Relaxed point defects in AlGaS2 (R3m)

Each is one defect in a periodic cell, named by the atoms that it adds and removes. Nearby atoms may have rearranged, and its site needn't be the most stable one. Unless it was free, the lattice is the bulk crystal's, which may come from another functional.

One interstitial S atom (Al12Ga12S25, charge +2), loosely relaxed in r2SCAN+rVV10:
49
Lattice="10.7227 0 0 1.7871 7.2225 7.8137 5.3613 -5.1589 7.8137" pbc="T T T"
Al 0.028 0.033 0.057
Al 7.159 0.029 0.068
Al 3.615 0.069 0.092
Ga 3.563 -0.058 2.604
Ga 7.141 -0.054 2.573
Ga 10.734 -0.003 2.556
S 8.919 1.076 3.599
Ga 5.035 2.837 3.589
S 3.577 -2.132 3.654
S 7.178 -2.101 3.695
S 10.737 -2.056 3.675
S 1.795 1.057 3.651
S 5.346 0.711 3.999
S 12.763 -0.849 6.506
S 8.93 -0.924 6.72
S 10.723 2.167 6.725
S 10.753 -4.136 6.76
S 14.309 -4.133 6.83
S 5.483 -1.012 6.829
S 7.192 2.136 6.831
S 3.699 2.185 6.763
S 8.959 5.207 6.827
S 12.548 5.207 6.849
S 7.196 -4.098 6.872
S 5.415 5.23 6.89
Al 10.885 -1.906 7.074
Al 12.568 1.173 7.602
Al 14.37 -2.028 7.712
Al 5.418 1.066 7.826
Al 8.995 1.108 7.802
Al 10.748 4.194 7.845
Al 7.237 -2.039 7.865
Al 3.608 4.2 7.88
Al 7.201 4.183 7.89
S 11.465 -2.304 9.287
Ga 12.496 1.294 10.088
Ga 14.505 -2.135 10.199
Ga 5.38 1.035 10.309
Ga 8.973 1.08 10.309
Ga 7.139 -2.055 10.363
Ga 7.189 4.122 10.37
Ga 14.3 4.102 10.375
Ga 10.728 4.159 10.357
S 12.355 -1.09 10.791
S 16.073 -1.017 11.443
S 7.17 2.044 11.428
S 14.259 1.982 11.404
S 10.771 2.059 11.41
S 8.761 -0.904 11.648

One interstitial S atom (Al12Ga12S25, charge +4), loosely relaxed in r2SCAN+rVV10:
49
Lattice="10.7227 0 0 1.7871 7.2225 7.8137 5.3613 -5.1589 7.8137" pbc="T T T"
Al 0.07 0.027 0.042
Al 7.088 -0.025 0.053
Ga 7.065 -0.073 2.52
Ga 3.567 0.027 2.505
Ga 10.818 -0.03 2.504
Ga 8.932 3.083 3.433
S 3.556 -2.051 3.584
S 10.744 -2.078 3.604
S 8.937 0.916 3.608
S 1.793 1.071 3.614
S 5.359 1.057 3.601
S 7.175 -2.084 3.668
S 5.495 -1.108 6.347
S 12.359 -1.113 6.336
S 3.564 2.254 6.366
S 7.157 -4.146 6.741
S 10.713 -4.165 6.788
S 8.937 -1.053 6.756
S 8.942 5.139 6.796
S 5.371 5.182 6.807
S 12.496 5.218 6.785
S 7.077 2.016 7.021
S 10.782 2.026 7.012
S 14.29 -4.03 7.071
Al 12.715 0.911 7.245
Al 14.286 -1.799 7.254
Al 5.131 0.914 7.256
Al 7.123 -2.08 7.69
Al 10.747 -2.077 7.698
Al 3.562 4.141 7.723
Al 8.914 -5.14 7.827
Al 8.931 0.939 7.848
Al 10.752 4.184 7.844
Al 7.13 4.173 7.859
S 14.279 0.006 8.87
Ga 7.191 -2.119 10.214
Ga 10.702 -2.116 10.22
Ga 14.293 4.202 10.243
Ga 8.95 0.933 10.276
Ga 7.169 4.234 10.32
Ga 10.735 4.234 10.295
S 8.946 -1.084 11.348
Ga 5.365 1.03 11.309
Ga 12.542 1.024 11.309
S 7.242 2.116 11.418
S 10.667 2.111 11.384
S 16.238 -1.138 11.724
S 12.355 -1.141 11.751
S 14.317 2.269 11.763

One interstitial S atom (Al12Ga12S25, charge -2), loosely relaxed in r2SCAN+rVV10:
49
Lattice="10.7227 0 0 1.7871 7.2225 7.8137 5.3613 -5.1589 7.8137" pbc="T T T"
Al 3.512 0.029 0.112
Al 7.107 0.013 0.094
Al 10.699 0.054 0.1
Ga 3.548 -0.088 2.601
Ga 7.127 -0.018 2.592
Ga 10.683 -0.02 2.577
S 3.54 -2.161 3.607
S 7.076 -2.099 3.629
S 10.637 -2.044 3.659
S 5.332 1.002 3.735
S 8.906 1.046 3.658
S 1.777 0.821 3.779
S 3.223 2.277 6.372
S 5.371 -1.217 6.566
S 7.154 2.097 6.682
S 7.123 -4.067 6.944
S 10.679 -4.121 6.914
S 14.251 -4.091 6.934
Al 5.116 1.049 6.908
S 10.622 2.024 6.914
S 5.279 5.154 6.949
S 8.883 5.162 6.915
S 12.429 5.198 6.949
S 8.948 -1.049 6.956
S 12.519 -0.959 7.014
Al 10.735 -2.071 7.948
Al 14.373 -1.958 7.913
Al 3.474 4.013 7.901
Al 7.083 4.075 7.861
Al 10.657 4.067 7.913
Al 7.084 -1.861 8.034
Al 8.771 1.005 7.976
Al 12.567 1.178 7.963
S 4.428 1.084 8.98
Ga 6.374 0.31 9.818
Ga 7.1 3.991 10.345
Ga 10.786 -2.077 10.418
Ga 14.423 -2.004 10.4
Ga 9.023 1.115 10.429
Ga 14.191 3.955 10.438
Ga 10.674 4.081 10.413
Ga 7.172 -2.304 10.485
Ga 12.505 1.215 10.504
S 8.984 -1.043 11.412
S 12.563 -0.986 11.426
S 7.094 1.954 11.419
S 16.215 -1.133 11.565
S 10.664 2.116 11.664
S 14.106 2.163 11.775

One interstitial S atom (Al12Ga12S25, charge -4), loosely relaxed in r2SCAN+rVV10:
49
Lattice="10.7227 0 0 1.7871 7.2225 7.8137 5.3613 -5.1589 7.8137" pbc="T T T"
Al 7.173 0.094 0.102
Al 3.476 0.123 0.165
Ga 3.517 -0.093 2.626
Ga 7.156 0.004 2.591
Ga 10.693 0.023 2.608
S 3.543 -2.2 3.601
S 7.083 -2.108 3.586
S 10.666 -2.082 3.586
S 5.332 1.069 3.637
S 8.906 0.976 3.766
S 1.78 0.753 3.875
S 5.311 -1.06 6.169
S 3.216 2.336 6.448
S 7.127 -4.125 6.833
S 7.092 2.127 6.775
S 14.255 -4.006 6.912
Al 5.066 1.02 6.86
S 5.303 5.231 6.946
S 8.9 5.214 6.93
S 10.683 -4.068 7.008
S 8.836 -1.095 6.97
S 10.584 2 6.953
S 12.421 5.288 7.035
S 12.573 -0.986 7.094
Al 3.484 4.117 7.87
Al 7.083 4.144 7.859
Al 10.662 4.066 7.894
Al 16.039 -4.9 7.963
Al 6.82 -2.008 8.007
Al 10.696 -1.963 7.973
Al 14.727 -1.814 7.993
Al 8.698 0.927 8.007
Al 12.552 1.128 7.982
S 4.296 0.64 8.905
Ga 6.374 0.107 9.758
Ga 7.094 3.986 10.325
Ga 7.423 -2.42 10.419
Ga 14.42 -2.089 10.42
Ga 10.769 -1.942 10.428
Ga 14.235 3.927 10.388
Ga 10.676 4.068 10.372
Ga 8.998 1.079 10.453
Ga 12.486 1.19 10.519
S 7.018 1.925 11.337
S 16.313 -1.261 11.537
S 12.567 -0.958 11.518
S 9.053 -0.962 11.589
S 10.642 2.147 11.659
S 14.133 2.146 11.728

One interstitial S atom (Al12Ga12S25, charge -1, atomic moments summing to 0.5 μB), loosely relaxed in r2SCAN+rVV10:
49
Lattice="10.7227 0 0 1.7871 7.2225 7.8137 5.3613 -5.1589 7.8137" pbc="T T T"
Al 3.563 -0.007 0.111
Al 7.094 0.015 0.097
Al 10.685 -0.005 0.091
Ga 3.562 -0.062 2.6
Ga 7.117 -0.015 2.598
Ga 10.685 -0.045 2.562
S 3.522 -2.135 3.608
S 7.089 -2.09 3.637
S 8.91 1.024 3.649
S 10.656 -2.055 3.687
S 1.77 0.925 3.67
S 5.334 1.01 3.784
S 3.241 2.241 6.358
S 5.378 -1.248 6.56
S 7.223 2.093 6.646
Al 5.193 1.04 6.764
S 7.139 -4.142 6.93
S 10.685 -4.122 6.881
S 14.253 -4.111 6.939
S 10.664 2.031 6.933
S 8.883 5.159 6.932
S 12.447 5.168 6.903
S 8.927 -1.047 6.967
S 12.519 -0.981 7.005
S 5.294 5.122 6.952
Al 10.729 -2.087 7.946
Al 7.083 -2.025 7.922
Al 14.37 -1.984 7.903
Al 8.837 1.04 7.929
Al 3.484 3.986 7.891
Al 7.091 4.046 7.87
Al 10.678 4.095 7.914
Al 12.599 1.151 7.95
S 4.545 1.179 8.874
Ga 7.136 -2.148 10.417
Ga 10.755 -2.082 10.428
Ga 14.359 -2.038 10.396
Ga 6.031 0.557 10.357
Ga 8.937 1.082 10.403
Ga 7.098 4.039 10.363
Ga 14.186 3.964 10.428
Ga 10.692 4.1 10.406
Ga 12.532 1.184 10.471
S 8.952 -1.031 11.426
S 12.537 -0.997 11.429
S 7.177 2.071 11.609
S 10.661 2.083 11.569
S 16.119 -1.192 11.673
S 14.165 2.118 11.724

Ga in place of one Al atom (Al11Ga13S24, charge -2), relaxed in r2SCAN+rVV10:
48
Lattice="10.7227 0 0 1.7871 7.2225 7.8137 5.3613 -5.1589 7.8137" pbc="T T T"
Ga 3.555 0.012 2.503
Ga 7.157 0.019 2.514
Ga 10.687 -0.089 2.633
S 3.574 -2.063 3.602
S 7.158 -2.056 3.611
S 1.802 1.047 3.636
S 5.35 1.047 3.587
S 10.735 -2.152 3.7
S 8.889 1.064 3.67
S 14.25 -4.11 6.745
S 5.36 -0.931 6.745
S 7.203 -4.129 6.75
S 8.935 -1.025 6.799
S 12.516 -1.007 6.822
S 3.586 2.076 6.84
S 12.527 5.159 6.81
S 10.733 -4.131 6.864
S 7.171 2.085 6.852
S 10.712 2.071 6.872
S 5.378 5.154 6.869
S 8.959 5.169 6.862
Al 8.897 -5.127 7.822
Al 12.57 -5.12 7.833
Al 7.054 -2.096 7.802
Al 14.387 -2.096 7.803
Al 10.721 -2.033 7.814
Al 12.515 1.038 7.83
Al 5.369 1.056 7.839
Al 3.496 4.175 7.805
Al 10.827 4.191 7.815
Al 8.936 0.997 7.854
Al 7.173 4.149 7.862
Ga 5.362 -4.109 8.355
Ga 7.138 -2.064 10.27
Ga 14.274 -2.075 10.274
Ga 10.708 -2.03 10.319
Ga 5.362 1.02 10.328
Ga 8.924 0.985 10.347
Ga 12.502 1.023 10.33
Ga 7.158 4.121 10.345
Ga 10.736 4.129 10.311
Ga 14.295 4.107 10.31
S 12.475 -1.013 11.449
S 16.069 -1.049 11.384
S 7.145 2.054 11.432
S 10.707 2.062 11.412
S 14.297 2.052 11.428
S 8.944 -1.044 11.472

Ga in place of one S atom (Al12Ga13S23, charge +3), relaxed in r2SCAN+rVV10:
48
Lattice="10.7227 0 0 1.7871 7.2225 7.8137 5.3613 -5.1589 7.8137" pbc="T T T"
Al 7.164 0.009 0.027
Ga 3.655 0.323 2.336
Ga 7.173 0.007 2.529
Ga 10.683 0.024 2.457
S 10.768 -2.053 3.617
S 1.804 0.99 3.603
S 7.122 -2.064 3.659
S 5.368 1.011 3.666
S 8.957 0.995 3.669
Ga 13.235 -1.424 4.47
S 7.145 -4.113 6.782
S 10.764 -4.119 6.767
S 14.293 -4.102 6.801
S 5.355 -1.045 6.838
S 8.951 -1.038 6.826
S 3.583 2.022 6.777
S 7.158 2.032 6.819
S 10.732 2.053 6.824
S 5.377 5.147 6.755
S 8.957 5.166 6.824
S 12.494 5.16 6.774
S 12.555 -1.056 6.907
Al 3.573 4.116 7.665
Al 7.154 4.116 7.732
Al 7.16 -2.063 7.83
Al 10.735 4.119 7.828
Al 10.679 -2.105 7.863
Al 14.374 -2.11 7.944
Al 5.366 1.024 7.852
Al 8.95 1.023 7.858
Al 12.517 1.089 7.867
Ga 14.058 3.912 10.156
Ga 7.393 3.972 10.234
Ga 14.329 -2.082 10.424
Ga 7.145 -1.958 10.353
Ga 10.743 -2.047 10.38
Ga 5.363 1.033 10.354
Ga 8.958 1.017 10.366
Ga 12.497 1 10.382
Ga 10.677 4.063 10.359
S 8.949 -1.03 11.479
S 12.524 -1.047 11.479
S 16.097 -1.009 11.502
S 10.729 2.049 11.49
S 7.137 2.089 11.478
S 14.296 2.082 11.477
Al 10.74 2.069 15.475
Al 7.147 2.066 15.588

Ga in place of one S atom (Al12Ga13S23, charge -1), loosely relaxed in r2SCAN+rVV10:
48
Lattice="10.7227 0 0 1.7871 7.2225 7.8137 5.3613 -5.1589 7.8137" pbc="T T T"
Ga 7.115 -0.036 2.526
Ga 10.744 -0.023 2.527
Ga 3.571 0.251 2.52
S 8.929 1.033 3.572
S 1.731 1.12 3.64
S 7.195 -2.048 3.696
S 10.659 -2.044 3.693
S 5.406 1.083 3.657
S 12.495 5.179 6.75
S 7.13 -4.12 6.764
S 10.748 -4.136 6.757
S 5.357 -1.03 6.838
S 8.946 -1.049 6.84
S 12.517 -1.039 6.814
S 3.585 2.037 6.754
S 7.162 2.028 6.769
S 8.957 5.166 6.754
S 14.296 -4.121 6.85
S 10.727 2.07 6.851
S 5.366 5.151 7.127
Al 7.151 -2.085 7.849
Al 10.73 -2.099 7.845
Al 12.535 1.044 7.842
Al 5.365 1.056 7.824
Al 1.808 7.212 7.825
Al 8.916 7.196 7.825
Al 8.938 -5.019 7.888
Al 14.287 -2.052 7.867
Al 8.929 1.031 7.853
Al 3.435 4.053 7.88
Al 7.287 4.055 7.891
Al 10.729 4.155 7.852
Ga 10.748 -2.08 10.341
Ga 7.127 -2.031 10.338
Ga 8.937 0.991 10.335
Ga 12.532 1.006 10.333
Ga 5.351 1.079 10.333
Ga 7.366 3.993 10.342
Ga 14.053 4.003 10.321
Ga 10.715 4.159 10.348
Ga 14.277 -2.038 10.355
Ga 5.35 5.149 10.756
S 8.957 -1.067 11.435
S 16.053 -0.984 11.423
S 10.728 2.054 11.388
S 12.5 -1.032 11.462
S 7.183 1.976 11.47
S 14.263 2.008 11.469

Ga in place of one S atom (Al12Ga13S23, charge -3), loosely relaxed in r2SCAN+rVV10:
48
Lattice="10.7227 0 0 1.7871 7.2225 7.8137 5.3613 -5.1589 7.8137" pbc="T T T"
Al 3.534 0.047 0.197
Ga 7.096 -0.013 2.53
Ga 10.732 0.004 2.533
Ga 3.53 -0.205 2.701
S 8.909 1.105 3.495
S 7.206 -2.04 3.626
S 10.648 -2.021 3.643
S 1.713 1.11 3.638
S 5.381 1.089 3.615
Ga 3.579 -2.068 4.275
S 14.276 -4.217 6.835
S 7.125 -4.145 6.796
S 10.694 -4.148 6.821
S 5.424 -1.002 6.809
S 8.922 -1.014 6.802
S 12.409 -0.976 6.808
S 3.591 2.072 6.784
S 7.136 2.087 6.77
S 10.704 2.104 6.81
S 8.899 5.15 6.809
S 12.52 5.153 6.788
S 5.351 5.155 6.982
Al 14.271 -2.052 7.596
Al 7.176 -2.093 7.84
Al 10.668 -2.083 7.838
Al 5.377 1.063 7.827
Al 8.901 1.071 7.815
Al 12.51 1.098 7.823
Al 10.717 4.176 7.833
Al 8.89 7.186 7.858
Al 12.516 7.186 7.855
Al 3.513 4.096 7.994
Al 7.176 4.094 8.004
Ga 14.265 -2.026 10.135
Ga 7.156 -2.083 10.309
Ga 10.713 -2.099 10.303
Ga 8.914 1.039 10.293
Ga 5.35 1.084 10.317
Ga 12.547 1.077 10.287
Ga 10.729 4.187 10.313
Ga 6.99 4.215 10.507
Ga 14.445 4.266 10.493
S 12.514 -1.018 11.315
S 16.027 -1.021 11.305
S 8.949 -1.04 11.391
S 7.171 1.974 11.427
S 14.274 2.031 11.42
S 10.718 2.077 11.351

Ga in place of one S atom (Al12Ga13S23, charge +2, atomic moments summing to 0.5 μB), relaxed in r2SCAN+rVV10:
48
Lattice="10.7227 0 0 1.7871 7.2225 7.8137 5.3613 -5.1589 7.8137" pbc="T T T"
Al 7.153 0.014 0.02
Ga 3.663 0.205 2.268
Ga 7.172 0.002 2.523
Ga 10.708 -0.005 2.453
S 1.848 0.949 3.548
S 7.083 -2.069 3.611
S 10.845 -2.072 3.569
S 5.343 0.969 3.643
S 8.968 0.962 3.672
Ga 2.731 -1.43 4.587
S 5.372 5.135 6.685
S 7.129 -4.11 6.767
S 10.768 -4.094 6.754
S 14.285 -4.09 6.811
S 5.327 -1.062 6.846
S 8.935 -1.037 6.833
S 3.567 2.004 6.775
S 7.142 2.022 6.818
S 10.725 2.06 6.837
S 8.952 5.173 6.81
S 12.49 5.163 6.765
S 12.502 -1.038 7.048
Al 3.579 4.11 7.658
Al 7.14 4.122 7.721
Al 7.147 -2.067 7.835
Al 10.73 4.133 7.835
Al 10.64 -2.109 7.913
Al 5.349 1.011 7.855
Al 8.938 1.029 7.865
Al 12.504 1.113 7.919
Al 14.345 -2.109 7.982
Ga 14.27 4.016 10.143
Ga 7.205 4.07 10.222
Ga 10.698 4.096 10.349
Ga 10.71 -2.07 10.409
Ga 7.158 -1.996 10.352
Ga 5.358 1.009 10.358
Ga 8.94 1.042 10.369
Ga 12.514 1.048 10.408
Ga 14.331 -2.104 10.451
S 7.119 2.113 11.437
S 8.929 -1.023 11.488
S 12.515 -1.047 11.471
S 16.107 -1.034 11.511
S 10.717 2.078 11.488
S 14.326 2.114 11.452
Al 10.741 2.054 15.416
Al 7.14 2.064 15.589

Al in place of one Ga atom (Al13Ga11S24, charge -2), loosely relaxed in r2SCAN+rVV10:
48
Lattice="10.7227 0 0 1.7871 7.2225 7.8137 5.3613 -5.1589 7.8137" pbc="T T T"
Ga 3.547 0.034 2.483
Ga 7.152 0.039 2.5
Al 10.669 0.043 2.621
S 3.581 -2.033 3.587
S 7.152 -2.036 3.587
S 1.774 1.061 3.603
S 5.339 1.069 3.572
S 10.737 -2.045 3.651
S 8.896 1.064 3.668
S 7.225 -4.176 6.688
S 14.222 -4.152 6.656
S 5.354 -0.893 6.663
S 3.569 2.125 6.837
S 7.175 2.087 6.841
S 5.397 5.163 6.842
S 8.963 5.169 6.85
S 12.533 5.258 6.83
S 10.744 -4.109 6.852
S 8.881 -1.079 6.864
S 12.601 -1.058 6.905
S 10.731 2.076 6.866
Al 8.932 -5.122 7.803
Al 12.56 -5.12 7.824
Al 10.733 -2.003 7.807
Al 8.934 0.97 7.83
Al 12.528 1.005 7.818
Al 5.362 1.051 7.803
Al 7.179 4.14 7.848
Al 3.538 4.205 7.814
Al 10.802 4.193 7.827
Al 5.336 -4.787 7.929
Al 14.661 -2.261 7.889
Al 6.815 -2.231 7.865
Ga 14.265 -2.052 10.301
Ga 7.117 -2.01 10.283
Ga 10.7 -2.004 10.304
Ga 5.341 1.035 10.299
Ga 8.928 1.017 10.32
Ga 12.496 1.05 10.309
Ga 7.154 4.141 10.325
Ga 10.746 4.171 10.314
Ga 14.292 4.165 10.311
S 12.466 -0.981 11.448
S 16.056 -1 11.425
S 7.134 2.074 11.397
S 10.711 2.095 11.4
S 14.286 2.099 11.399
S 8.937 -1.009 11.465

Al in place of one S atom (Al13Ga12S23, charge +1), loosely relaxed in r2SCAN+rVV10:
48
Lattice="10.7227 0 0 1.7871 7.2225 7.8137 5.3613 -5.1589 7.8137" pbc="T T T"
Al 7.143 -0.008 0.028
Al 10.726 -0.008 0.022
Al 3.595 -0.013 0.167
Ga 7.136 0.015 2.53
Ga 10.73 0.024 2.512
Ga 3.619 0.132 2.723
S 6.995 -2.088 3.596
S 10.86 -2.066 3.585
S 8.936 0.987 3.649
S 1.724 1.199 3.552
S 5.456 1.208 3.611
Al 3.409 -1.729 4.332
S 5.284 -1.089 6.701
S 12.605 -1.095 6.685
S 8.94 -1.027 6.726
S 10.702 -4.172 6.824
S 14.297 -4.135 6.774
S 3.591 2.079 6.758
S 7.135 2.052 6.788
S 10.733 2.073 6.778
S 5.355 5.206 6.823
S 7.189 -4.159 6.874
S 8.92 5.128 6.866
S 12.538 5.135 6.862
Al 10.723 -2.073 7.73
Al 7.145 -2.044 7.748
Al 12.529 1.03 7.739
Al 5.343 1 7.772
Al 8.944 1.03 7.782
Al 7.09 4.112 7.812
Al 14.309 -2.121 7.898
Al 3.625 4.116 7.856
Al 10.733 4.119 7.857
Ga 7.108 -1.953 10.248
Ga 10.764 -1.985 10.238
Ga 5.331 0.948 10.292
Ga 8.958 1.031 10.273
Ga 12.505 1.002 10.257
Ga 6.982 3.97 10.331
Ga 14.284 -2.098 10.392
Ga 14.516 3.97 10.376
Ga 10.725 4.112 10.354
S 8.948 -1.022 11.342
S 12.504 -1.003 11.404
S 16.058 -1.041 11.443
S 14.274 1.945 11.414
S 7.132 1.955 11.417
S 10.736 2.046 11.397

Al in place of one S atom (Al13Ga12S23, charge +3), relaxed in r2SCAN+rVV10:
48
Lattice="10.7227 0 0 1.7871 7.2225 7.8137 5.3613 -5.1589 7.8137" pbc="T T T"
Al 7.189 -0.007 0.034
Ga 3.657 -0.097 2.444
Ga 10.62 0.063 2.424
Ga 7.17 -0.004 2.534
S 10.78 -2.038 3.589
S 1.787 0.962 3.595
S 5.347 0.964 3.636
S 7.104 -2.08 3.655
S 8.939 1.009 3.679
Al 12.753 -1.169 4.452
S 5.398 5.132 6.689
S 10.759 -4.153 6.81
S 7.187 -4.148 6.828
S 14.301 -4.122 6.763
S 5.382 -1.061 6.82
S 8.97 -1.055 6.821
S 12.569 -1.071 6.829
S 3.61 2.03 6.812
S 7.175 2.016 6.824
S 10.751 2.038 6.821
S 12.536 5.133 6.824
S 8.974 5.152 6.828
Al 3.646 4.123 7.727
Al 7.15 4.111 7.716
Al 5.4 7.151 7.738
Al 7.177 -2.081 7.818
Al 10.749 4.105 7.822
Al 10.686 -2.128 7.87
Al 14.401 -2.136 7.9
Al 5.391 1.001 7.863
Al 8.965 1.009 7.858
Al 12.538 1.089 7.866
Ga 7.306 4.011 10.239
Ga 14.393 4.1 10.246
Ga 7.158 -1.9 10.333
Ga 10.619 4.023 10.339
Ga 10.743 -2.088 10.378
Ga 14.315 -2.077 10.399
Ga 5.372 1.031 10.364
Ga 8.971 1.014 10.364
Ga 12.532 1.02 10.372
S 14.322 2.12 11.446
S 8.958 -1.041 11.481
S 12.529 -1.046 11.463
S 16.093 -1.023 11.497
S 10.747 2.043 11.489
S 7.153 2.088 11.464
Al 7.148 2.061 15.567

Al in place of one S atom (Al13Ga12S23, charge -1), loosely relaxed in r2SCAN+rVV10:
48
Lattice="10.7227 0 0 1.7871 7.2225 7.8137 5.3613 -5.1589 7.8137" pbc="T T T"
Ga 7.098 -0.045 2.54
Ga 10.759 -0.041 2.535
Ga 3.563 0.346 2.475
S 8.932 1.014 3.571
S 7.141 -2.045 3.725
S 10.675 -2.049 3.715
S 1.738 1.096 3.668
S 5.387 1.055 3.683
S 7.108 -4.111 6.748
S 10.801 -4.122 6.725
S 3.603 2.005 6.738
S 7.164 2.005 6.733
S 9.009 5.19 6.73
S 12.487 5.202 6.701
S 14.309 -4.111 6.908
S 5.372 -1.036 6.883
S 8.963 -1.047 6.865
S 12.523 -1.029 6.851
S 10.735 2.067 6.901
S 5.382 5.154 7.41
Al 5.381 1.056 7.839
Al 3.324 3.993 7.842
Al 1.822 7.193 7.845
Al 8.926 7.191 7.846
Al 8.96 -4.863 7.866
Al 7.184 -2.096 7.881
Al 10.735 -2.109 7.875
Al 14.288 -2.033 7.901
Al 8.917 1.041 7.877
Al 12.551 1.057 7.89
Al 7.431 3.988 7.87
Al 10.762 4.16 7.884
Al 5.301 5.15 9.995
Ga 5.348 1.088 10.345
Ga 13.913 3.938 10.251
Ga 7.404 3.964 10.307
Ga 10.749 -2.091 10.363
Ga 7.125 -2.041 10.359
Ga 14.263 -2.035 10.384
Ga 8.906 0.993 10.352
Ga 12.525 0.994 10.37
Ga 10.687 4.173 10.363
S 16.049 -0.978 11.436
S 10.708 2.059 11.395
S 8.956 -1.074 11.454
S 12.495 -1.043 11.52
S 7.158 2.002 11.496
S 14.27 2.032 11.482

Al in place of one S atom (Al13Ga12S23, charge -3), loosely relaxed in r2SCAN+rVV10:
48
Lattice="10.7227 0 0 1.7871 7.2225 7.8137 5.3613 -5.1589 7.8137" pbc="T T T"
Al 3.57 0.025 0.241
Ga 7.107 -0.024 2.534
Ga 10.761 -0.012 2.535
Ga 3.564 -0.152 2.766
S 8.931 1.148 3.367
S 1.725 1.13 3.646
S 5.417 1.113 3.64
S 7.232 -2.043 3.656
S 10.635 -2.034 3.66
Al 3.569 -2.091 4.274
S 14.31 -4.406 6.823
S 7.172 -4.159 6.84
S 10.705 -4.155 6.842
S 8.93 -1.013 6.78
S 5.562 -0.921 6.781
S 12.292 -0.894 6.761
S 3.605 2.075 6.808
S 7.164 2.128 6.82
S 10.696 2.129 6.804
S 8.875 5.12 6.841
S 12.562 5.091 6.823
Al 14.281 -2.074 6.984
S 5.368 5.147 7.022
Al 7.201 -2.076 7.835
Al 10.666 -2.067 7.825
Al 5.403 1.08 7.844
Al 8.925 1.051 7.811
Al 12.494 1.114 7.812
Al 10.713 4.175 7.842
Al 12.562 7.135 7.872
Al 8.895 7.157 7.874
Al 3.548 4.075 8.035
Al 7.175 4.1 8.066
Ga 14.274 -2.049 9.769
Ga 7.164 -2.068 10.299
Ga 10.714 -2.099 10.284
Ga 8.938 1.004 10.297
Ga 5.354 1.075 10.32
Ga 12.536 1.063 10.269
Ga 10.727 4.171 10.323
Ga 14.403 4.213 10.545
Ga 7.038 4.17 10.582
S 12.571 -1.062 11.177
S 15.982 -1.065 11.181
S 8.964 -1.054 11.409
S 7.195 1.923 11.447
S 14.26 1.987 11.437
S 10.725 2.06 11.364

Al in place of one S atom (Al13Ga12S23, charge +2, atomic moments summing to 0.5 μB), relaxed in r2SCAN+rVV10:
48
Lattice="10.7227 0 0 1.7871 7.2225 7.8137 5.3613 -5.1589 7.8137" pbc="T T T"
Al 7.176 -0.01 0.038
Ga 10.634 0.047 2.41
Ga 7.145 -0.013 2.537
Ga 3.662 -0.168 2.595
S 10.979 -2.051 3.537
S 1.715 1.085 3.536
S 7.009 -2.1 3.609
S 5.37 1.012 3.656
S 8.934 0.974 3.67
Al 12.835 -1.036 4.469
S 5.418 5.151 6.7
S 10.73 -4.164 6.841
S 14.291 -4.127 6.755
S 5.369 -1.074 6.798
S 8.966 -1.045 6.799
S 3.612 2.011 6.765
S 7.172 2.01 6.799
S 10.751 2.059 6.835
S 12.544 5.125 6.811
S 8.975 5.15 6.829
S 7.21 -4.16 6.887
S 12.552 -1.057 6.855
Al 3.663 4.103 7.714
Al 7.159 4.094 7.748
Al 7.174 -2.062 7.817
Al 5.388 0.992 7.842
Al 10.756 4.131 7.839
Al 10.664 -2.128 7.872
Al 14.392 -2.142 7.895
Al 8.958 1.018 7.852
Al 12.548 1.108 7.869
Al 5.405 7.124 7.865
Ga 3.965 4.044 10.202
Ga 7.141 -1.892 10.32
Ga 7.031 4.016 10.259
Ga 10.726 -2.081 10.373
Ga 14.305 -2.101 10.397
Ga 5.365 0.984 10.35
Ga 8.961 1.026 10.353
Ga 12.545 1.044 10.366
Ga 10.591 4.054 10.351
S 12.519 -1.039 11.438
S 7.147 2.035 11.444
S 14.342 2.086 11.426
S 8.95 -1.031 11.472
S 16.068 -1.038 11.495
S 10.746 2.061 11.478
Al 7.14 2.051 15.563

Al in place of one S atom (Al13Ga12S23, charge -2, atomic moments summing to 0.5 μB), loosely relaxed in r2SCAN+rVV10:
48
Lattice="10.7227 0 0 1.7871 7.2225 7.8137 5.3613 -5.1589 7.8137" pbc="T T T"
Al 3.579 0.051 0.206
Ga 7.105 -0.007 2.538
Ga 10.77 -0.007 2.535
Ga 3.603 -0.099 2.735
S 8.937 1.107 3.426
S 7.126 -2.068 3.628
S 10.731 -2.066 3.625
S 1.751 1.115 3.64
S 5.416 1.132 3.644
Al 3.553 -2.005 4.33
S 14.31 -4.387 6.812
S 7.168 -4.145 6.836
S 10.717 -4.134 6.835
S 8.929 -1.008 6.769
S 5.539 -0.939 6.786
S 12.317 -0.899 6.782
S 3.601 2.072 6.801
S 7.155 2.11 6.817
S 10.696 2.128 6.811
S 8.886 5.127 6.857
S 12.554 5.094 6.856
S 5.362 5.193 6.93
Al 14.281 -2.083 7.103
Al 7.204 -2.07 7.839
Al 10.661 -2.054 7.831
Al 8.927 1.045 7.813
Al 5.389 1.068 7.847
Al 12.491 1.117 7.822
Al 10.708 4.164 7.867
Al 1.839 7.157 7.875
Al 8.898 7.179 7.877
Al 3.6 4.09 7.953
Al 7.125 4.119 7.956
Ga 14.281 -2.078 9.839
Ga 7.168 -2.066 10.306
Ga 10.711 -2.067 10.294
Ga 5.344 1.027 10.326
Ga 8.937 1.009 10.308
Ga 12.527 1.059 10.286
Ga 10.72 4.149 10.355
Ga 6.956 4.106 10.454
Ga 14.487 4.1 10.46
S 12.576 -1.054 11.209
S 15.991 -1.089 11.225
S 8.952 -1.034 11.426
S 7.165 1.954 11.439
S 10.721 2.054 11.398
S 14.273 1.977 11.455
